Relaxed structures: I4/mmm CaO2(001) on P4/nmm BiOI(001)

8 cells of CaO2(001) on 5 of BiOI(001), with [1-10] along [120]; the film is strained by −3.5% and −3.5% in the plane and +3.6% along its normal. The learned potential PET-MAD placed the film on the substrate, for up to three pairs of terminations. DFT then relaxed up to 6 Å on each side of the interface, with the rest of the substrate held and the rest of the film rigid, and the same atoms of each slab alone.

The interface (20 Bi, 48 Ca, 20 I and 116 O atoms), relaxed in r2SCAN+rVV10:
204
Lattice="3.9947 7.9895 0 -7.9895 3.9947 0 0 0 50.4" pbc="T T F"
I -5.993 3.998 6.651
I -1.998 3.998 6.651
I 1.996 3.998 6.651
I -1.998 7.993 6.651
I 1.996 7.993 6.651
Bi -0.003 1.995 8.509
Bi -3.998 5.989 8.509
Bi -0.003 5.989 8.509
Bi -3.998 9.984 8.509
Bi -0.003 9.984 8.509
O 0 0 9.727
O -1.998 1.996 9.726
O -3.995 3.994 9.727
O 0 3.994 9.727
O -5.992 5.99 9.726
O -1.998 5.99 9.726
O 1.997 5.991 9.726
O -3.995 7.989 9.727
O 0 7.989 9.727
O -1.997 9.985 9.726
Bi -5.992 3.995 10.946
Bi -1.997 3.995 10.946
Bi 1.997 3.995 10.946
Bi -1.997 7.99 10.946
Bi 1.997 7.99 10.946
I -3.995 1.997 12.789
I 0 1.997 12.789
I -3.995 5.992 12.789
I 0 5.992 12.789
I -3.995 9.987 12.789
I -5.992 3.995 15.891
I -1.997 3.995 15.891
I 1.997 3.995 15.891
I -1.997 7.99 15.891
I 1.997 7.99 15.891
Bi -3.995 1.997 17.734
Bi 0 1.997 17.734
Bi -3.995 5.992 17.734
Bi 0 5.992 17.734
Bi -3.995 9.987 17.734
O 0.002 0.003 18.953
O -1.997 1.997 18.954
O -3.997 3.992 18.952
O 0 3.995 18.954
O -5.995 5.992 18.952
O -1.998 5.991 18.951
O 1.998 5.992 18.951
O -3.994 7.99 18.951
O 0 7.99 18.953
O -1.995 9.985 18.954
Bi -5.992 3.995 20.164
Bi -1.997 3.993 20.169
Bi 1.997 3.996 20.166
Bi -1.996 7.986 20.166
Bi 1.996 7.99 20.17
I -0.01 2.014 22.021
I -4.005 5.986 22.004
I 0.001 5.992 22.013
I -3.983 9.993 22.002
I 0.009 9.971 22.022
O -2.525 3.525 24.939
O 2.479 8.475 24.931
O 0.491 4.51 24.99
O -6.497 5.502 24.991
O -3.524 6.51 25.046
O -0.541 7.485 24.989
O -4.512 9.481 25.043
O -1.54 10.492 24.986
Ca -0.521 2.501 25.694
Ca 0.474 9.496 25.683
Ca -4.514 4.501 25.805
Ca -1.519 5.5 25.811
Ca 1.472 6.497 25.799
Ca -3.522 11.491 25.797
Ca -5.516 7.494 25.872
Ca -2.521 8.498 25.87
O -2.511 3.482 26.45
O 2.462 8.511 26.443
O 0.463 4.484 26.502
O -6.527 5.491 26.502
O -0.508 7.515 26.5
O -1.51 10.499 26.497
O -3.507 6.49 26.558
O -4.531 9.504 26.554
O -0.525 2.505 28.421
O -4.517 4.5 28.423
O -1.52 5.499 28.423
O 1.473 6.502 28.423
O -5.52 7.498 28.425
O -2.518 8.499 28.425
O 0.477 9.497 28.421
O -3.52 11.496 28.423
Ca -2.519 3.5 29.165
Ca 0.473 4.501 29.174
Ca -6.519 5.5 29.163
Ca -3.518 6.497 29.169
Ca -0.52 7.501 29.163
Ca 2.471 8.501 29.174
Ca -4.519 9.499 29.161
Ca -1.519 10.495 29.173
O -0.523 2.505 29.924
O -4.518 4.502 29.924
O -1.522 5.501 29.924
O 1.474 6.5 29.924
O -5.517 7.498 29.924
O -2.521 8.497 29.924
O 0.475 9.496 29.924
O -3.519 11.493 29.924
O -2.52 3.503 31.843
O 0.476 4.502 31.843
O -6.515 5.501 31.843
O -3.519 6.5 31.843
O -0.523 7.498 31.843
O 2.473 8.497 31.843
O -4.517 9.496 31.843
O -1.521 10.494 31.843
Ca -0.522 2.505 32.6
Ca -4.517 4.503 32.6
Ca -1.521 5.501 32.6
Ca 1.475 6.5 32.6
Ca -5.516 7.499 32.6
Ca -2.52 8.497 32.6
Ca 0.476 9.496 32.6
Ca -3.518 11.493 32.6
O -2.521 3.504 33.36
O 0.475 4.502 33.36
O -6.515 5.501 33.36
O -3.519 6.5 33.36
O -0.523 7.498 33.36
O 2.473 8.497 33.36
O -4.518 9.496 33.36
O -1.522 10.494 33.36
O -0.523 2.505 35.278
O -4.517 4.502 35.278
O -1.521 5.501 35.278
O 1.475 6.5 35.278
O -5.516 7.498 35.278
O -2.52 8.497 35.278
O 0.476 9.496 35.278
O -3.519 11.493 35.278
Ca -2.52 3.504 36.035
Ca 0.476 4.503 36.035
Ca -6.514 5.501 36.035
Ca -3.518 6.5 36.035
Ca -0.522 7.499 36.035
Ca 2.474 8.497 36.035
Ca -4.517 9.496 36.035
Ca -1.521 10.495 36.035
O -0.523 2.505 36.795
O -4.518 4.502 36.795
O -1.522 5.501 36.795
O 1.474 6.5 36.795
O -5.517 7.498 36.795
O -2.521 8.497 36.795
O 0.475 9.496 36.795
O -3.519 11.493 36.795
O -2.52 3.503 38.714
O 0.476 4.502 38.714
O -6.515 5.501 38.714
O -3.519 6.5 38.714
O -0.523 7.498 38.714
O 2.473 8.497 38.714
O -4.517 9.496 38.714
O -1.521 10.494 38.714
Ca -0.524 2.506 39.455
Ca -4.519 4.503 39.455
Ca -1.523 5.502 39.455
Ca 1.473 6.501 39.455
Ca -5.518 7.5 39.455
Ca -2.522 8.498 39.455
Ca 0.474 9.497 39.455
Ca -3.52 11.494 39.455
O -2.523 3.507 40.223
O 0.473 4.506 40.223
O -6.517 5.505 40.223
O -3.521 6.503 40.223
O -0.525 7.502 40.223
O 2.471 8.501 40.223
O -4.52 9.499 40.223
O -1.524 10.498 40.223
O -0.518 2.495 42.175
O -4.513 4.492 42.175
O -1.517 5.491 42.175
O 1.479 6.489 42.175
O -5.511 7.488 42.175
O -2.515 8.487 42.175
O 0.481 9.486 42.175
O -3.514 11.483 42.175
Ca -2.514 3.494 42.879
Ca 0.482 4.493 42.879
Ca -6.509 5.492 42.879
Ca -3.513 6.49 42.879
Ca -0.517 7.489 42.879
Ca 2.479 8.488 42.879
Ca -4.512 9.486 42.879
Ca -1.516 10.485 42.879
O -0.517 2.495 43.692
O -4.512 4.492 43.692
O -1.516 5.491 43.692
O 1.48 6.489 43.692
O -5.511 7.488 43.692
O -2.515 8.487 43.692
O 0.481 9.486 43.692
O -3.513 11.483 43.692

The strained slab of I4/mmm CaO2(001) alone (48 Ca and 96 O atoms), relaxed in r2SCAN+rVV10:
144
Lattice="3.9947 7.9895 0 -7.9895 3.9947 0 0 0 32" pbc="T T F"
O -2.519 3.502 6.657
O 0.478 4.501 6.658
O -6.513 5.499 6.658
O -3.517 6.498 6.658
O -0.521 7.497 6.658
O 2.475 8.495 6.657
O -4.516 9.494 6.658
O -1.52 10.493 6.658
Ca -0.521 2.503 7.458
Ca -4.516 4.5 7.459
Ca -1.52 5.499 7.459
Ca 1.476 6.498 7.459
Ca -5.515 7.496 7.46
Ca -2.518 8.495 7.459
Ca 0.477 9.494 7.459
Ca -3.517 11.491 7.459
O -2.518 3.501 8.169
O 0.477 4.5 8.169
O -6.513 5.499 8.169
O -3.517 6.497 8.169
O -0.521 7.496 8.169
O 2.475 8.495 8.169
O -4.516 9.494 8.17
O -1.52 10.492 8.169
O -0.524 2.51 10.104
O -4.519 4.507 10.104
O -1.523 5.506 10.104
O 1.473 6.504 10.104
O -5.518 7.503 10.105
O -2.522 8.502 10.104
O 0.474 9.5 10.104
O -3.52 11.498 10.104
Ca -2.522 3.508 10.845
Ca 0.474 4.506 10.846
Ca -6.516 5.505 10.845
Ca -3.52 6.504 10.846
Ca -0.524 7.503 10.845
Ca 2.472 8.501 10.845
Ca -4.519 9.5 10.844
Ca -1.523 10.499 10.846
O -0.524 2.509 11.606
O -4.519 4.506 11.606
O -1.523 5.505 11.606
O 1.474 6.503 11.606
O -5.517 7.502 11.606
O -2.521 8.501 11.606
O 0.475 9.5 11.606
O -3.52 11.497 11.606
O -2.521 3.507 13.525
O 0.475 4.506 13.525
O -6.515 5.505 13.525
O -3.519 6.503 13.525
O -0.523 7.502 13.525
O 2.473 8.501 13.525
O -4.518 9.5 13.525
O -1.522 10.498 13.525
Ca -0.523 2.509 14.282
Ca -4.518 4.507 14.282
Ca -1.522 5.505 14.282
Ca 1.475 6.504 14.282
Ca -5.516 7.503 14.282
Ca -2.52 8.501 14.282
Ca 0.476 9.5 14.282
Ca -3.519 11.497 14.282
O -2.521 3.507 15.041
O 0.475 4.506 15.041
O -6.516 5.505 15.041
O -3.52 6.503 15.041
O -0.524 7.502 15.041
O 2.472 8.501 15.041
O -4.519 9.5 15.041
O -1.522 10.498 15.041
O -0.523 2.509 16.96
O -4.518 4.506 16.96
O -1.522 5.505 16.96
O 1.474 6.504 16.96
O -5.517 7.502 16.96
O -2.52 8.501 16.96
O 0.476 9.5 16.96
O -3.519 11.497 16.96
Ca -2.52 3.508 17.717
Ca 0.476 4.507 17.717
Ca -6.515 5.505 17.717
Ca -3.519 6.504 17.717
Ca -0.523 7.503 17.717
Ca 2.473 8.501 17.717
Ca -4.518 9.5 17.717
Ca -1.522 10.499 17.717
O -0.524 2.509 18.476
O -4.519 4.506 18.476
O -1.523 5.505 18.476
O 1.474 6.503 18.476
O -5.517 7.502 18.476
O -2.521 8.501 18.476
O 0.475 9.5 18.476
O -3.52 11.497 18.476
O -2.521 3.507 20.395
O 0.475 4.506 20.395
O -6.515 5.505 20.395
O -3.519 6.503 20.395
O -0.523 7.502 20.395
O 2.473 8.501 20.395
O -4.518 9.5 20.395
O -1.522 10.498 20.395
Ca -0.525 2.51 21.136
Ca -4.519 4.507 21.136
Ca -1.523 5.506 21.136
Ca 1.473 6.505 21.136
Ca -5.518 7.503 21.136
Ca -2.522 8.502 21.136
Ca 0.474 9.501 21.136
Ca -3.521 11.498 21.136
O -2.523 3.511 21.905
O 0.473 4.51 21.905
O -6.518 5.508 21.905
O -3.522 6.507 21.905
O -0.526 7.506 21.905
O 2.47 8.505 21.905
O -4.52 9.503 21.905
O -1.524 10.502 21.905
O -0.519 2.499 23.856
O -4.513 4.496 23.856
O -1.517 5.495 23.856
O 1.479 6.493 23.856
O -5.512 7.492 23.856
O -2.516 8.491 23.856
O 0.48 9.489 23.856
O -3.514 11.487 23.856
Ca -2.515 3.498 24.561
Ca 0.481 4.497 24.561
Ca -6.51 5.496 24.561
Ca -3.514 6.494 24.561
Ca -0.517 7.493 24.561
Ca 2.479 8.492 24.561
Ca -4.512 9.49 24.561
Ca -1.516 10.489 24.561
O -0.518 2.499 25.374
O -4.513 4.496 25.374
O -1.516 5.495 25.374
O 1.48 6.493 25.374
O -5.511 7.492 25.374
O -2.515 8.491 25.374
O 0.481 9.489 25.374
O -3.514 11.487 25.374
